Relaxed structures: PdPbF6

In PdPbF6, every Pd atom was replaced by Cd or Pt. Each began in the structure of PdPbF6, and the atoms and the lattice relaxed within its symmetry.

PdPbF6 (R-3), relaxed in LDA (Quantum ESPRESSO):
{"group": "R-3", "cell": {"a": 5.116, "c": 15.0}, "sites": [["F", "18f", 0.0114, 0.3917, 0.0915], ["Pb", "3a", 0, 0, 0], ["Pd", "3b", 0, 0, 0.5]]}

PdPbF6 (R-3), relaxed in r2SCAN+rVV10 (our DFT code):
{"group": "R-3", "cell": {"a": 5.208, "c": 14.995}, "sites": [["F", "18f", 0.0133, 0.6152, 0.0918], ["Pb", "3a", 0, 0, 0], ["Pd", "3b", 0, 0, 0.5]]}

PdPbF6 (R-3), relaxed in HSE06 (VASP) (doubtful: it relaxed to a cell whose proportions differ from the given one's by over 8%):
{"group": "R-3", "cell": {"a": 5.707, "c": 15.041}, "sites": [["F", "18f", 0.0263, 0.2846, 0.5736], ["Pb", "3a", 0, 0, 0], ["Pd", "3b", 0, 0, 0.5]]}

PdPbF6 (R-3), relaxed in HSE12s (VASP) (doubtful: it relaxed to a cell whose proportions differ from the given one's by over 8%):
{"group": "R-3", "cell": {"a": 5.923, "c": 14.873}, "sites": [["F", "18f", 0.0428, 0.5917, 0.2402], ["Pb", "3a", 0, 0, 0], ["Pd", "3b", 0, 0, 0.5]]}

CdPbF6 (R-3), relaxed in LDA (Quantum ESPRESSO):
{"group": "R-3", "cell": {"a": 5.1, "c": 15.274}, "sites": [["Cd", "3b", 0, 0, 0.5], ["F", "18f", 0.0036, 0.3434, 0.5867], ["Pb", "3a", 0, 0, 0]]}

CdPbF6 (R-3), relaxed in r2SCAN+rVV10 (our DFT code):
{"group": "R-3", "cell": {"a": 5.164, "c": 15.4}, "sites": [["Cd", "3b", 0, 0, 0.5], ["F", "18f", 0.0048, 0.3262, 0.9203], ["Pb", "3a", 0, 0, 0]]}

CdPbF6 (R-3), relaxed in HSE06 (VASP) (doubtful: it relaxed to a cell whose proportions differ from the given one's by over 8%):
{"group": "R-3", "cell": {"a": 5.707, "c": 14.985}, "sites": [["Cd", "3b", 0, 0, 0.5], ["F", "18f", 0.0146, 0.4024, 0.7465], ["Pb", "3a", 0, 0, 0]]}

CdPbF6 (R-3), relaxed in HSE12s (VASP) (doubtful: it relaxed to a cell whose proportions differ from the given one's by over 8%):
{"group": "R-3", "cell": {"a": 5.868, "c": 14.812}, "sites": [["Cd", "3b", 0, 0, 0.5], ["F", "18f", 0.0148, 0.5799, 0.7465], ["Pb", "3a", 0, 0, 0]]}

CdPbF6 (R-3), relaxed in optB88-vdW (CP2K):
{"group": "R-3", "cell": {"a": 5.25, "c": 15.568}, "sites": [["Cd", "3b", 0, 0, 0.5], ["F", "18f", 0.0029, 0.346, 0.5864], ["Pb", "3a", 0, 0, 0]]}

PtPbF6 (R-3), relaxed in LDA (Quantum ESPRESSO):
{"group": "R-3", "cell": {"a": 5.13, "c": 15.204}, "sites": [["F", "18f", 0.0099, 0.3924, 0.091], ["Pb", "3a", 0, 0, 0], ["Pt", "3b", 0, 0, 0.5]]}

PtPbF6 (R-3), relaxed in r2SCAN+rVV10 (our DFT code):
{"group": "R-3", "cell": {"a": 5.226, "c": 15.218}, "sites": [["F", "18f", 0.0115, 0.3961, 0.0912], ["Pb", "3a", 0, 0, 0], ["Pt", "3b", 0, 0, 0.5]]}

PtPbF6 (R-3), relaxed in HSE06 (VASP):
{"group": "R-3", "cell": {"a": 5.666, "c": 15.283}, "sites": [["F", "18f", 0.0126, 0.2844, 0.5739], ["Pb", "3a", 0, 0, 0], ["Pt", "3b", 0, 0, 0.5]]}

PtPbF6 (R-3), relaxed in HSE12s (VASP) (doubtful: it relaxed to a cell whose proportions differ from the given one's by over 8%):
{"group": "R-3", "cell": {"a": 5.783, "c": 15.14}, "sites": [["F", "18f", 0.035, 0.7477, 0.5738], ["Pb", "3a", 0, 0, 0], ["Pt", "3b", 0, 0, 0.5]]}

PtPbF6 (R-3), relaxed in optB88-vdW (CP2K):
{"group": "R-3", "cell": {"a": 5.339, "c": 15.295}, "sites": [["F", "18f", 0.0097, 0.6098, 0.0912], ["Pb", "3a", 0, 0, 0], ["Pt", "3b", 0, 0, 0.5]]}

PtPbF6 (R-3), held on the lattice of PdPbF6, relaxed in r2SCAN (our DFT code):
{"group": "R-3", "cell": {"a": 5.309, "c": 15.17}, "sites": [["F", "18f", 0.0185, 0.3942, 0.0914], ["Pb", "3a", 0, 0, 0], ["Pt", "3b", 0, 0, 0.5]]}

PtPbF6 (R-3), held on the lattice of PdPbF6, relaxed in PBEsol (our DFT code):
{"group": "R-3", "cell": {"a": 5.465, "c": 15.058}, "sites": [["F", "18f", 0.0189, 0.7211, 0.4247], ["Pb", "3a", 0, 0, 0], ["Pt", "3b", 0, 0, 0.5]]}

PtPbF6 (R-3), held on the lattice of PdPbF6, relaxed in LDA (Quantum ESPRESSO):
{"group": "R-3", "cell": {"a": 5.117, "c": 15.001}, "sites": [["F", "18f", 0.0061, 0.6114, 0.0905], ["Pb", "3a", 0, 0, 0], ["Pt", "3b", 0, 0, 0.5]]}

PtPbF6 (R-3), held on the lattice of PdPbF6, relaxed in r2SCAN+rVV10 (our DFT code):
{"group": "R-3", "cell": {"a": 5.208, "c": 14.995}, "sites": [["F", "18f", 0.0075, 0.609, 0.0907], ["Pb", "3a", 0, 0, 0], ["Pt", "3b", 0, 0, 0.5]]}

PtPbF6 (R-3), held on the lattice of PdPbF6, relaxed in HSE06 (VASP):
{"group": "R-3", "cell": {"a": 5.688, "c": 15.054}, "sites": [["F", "18f", 0.0097, 0.2828, 0.5746], ["Pb", "3a", 0, 0, 0], ["Pt", "3b", 0, 0, 0.5]]}

PtPbF6 (R-3), held on the lattice of PdPbF6, relaxed in HSE12s (VASP) (doubtful: it relaxed to a cell whose proportions differ from the given one's by over 8%):
{"group": "R-3", "cell": {"a": 5.915, "c": 14.878}, "sites": [["F", "18f", 0.0455, 0.4286, 0.2412], ["Pb", "3a", 0, 0, 0], ["Pt", "3b", 0, 0, 0.5]]}

PtPbF6 (R-3), held on the lattice of PdPbF6, relaxed in optB88-vdW (CP2K):
{"group": "R-3", "cell": {"a": 5.31, "c": 15.097}, "sites": [["F", "18f", 0.0042, 0.4041, 0.0906], ["Pb", "3a", 0, 0, 0], ["Pt", "3b", 0, 0, 0.5]]}
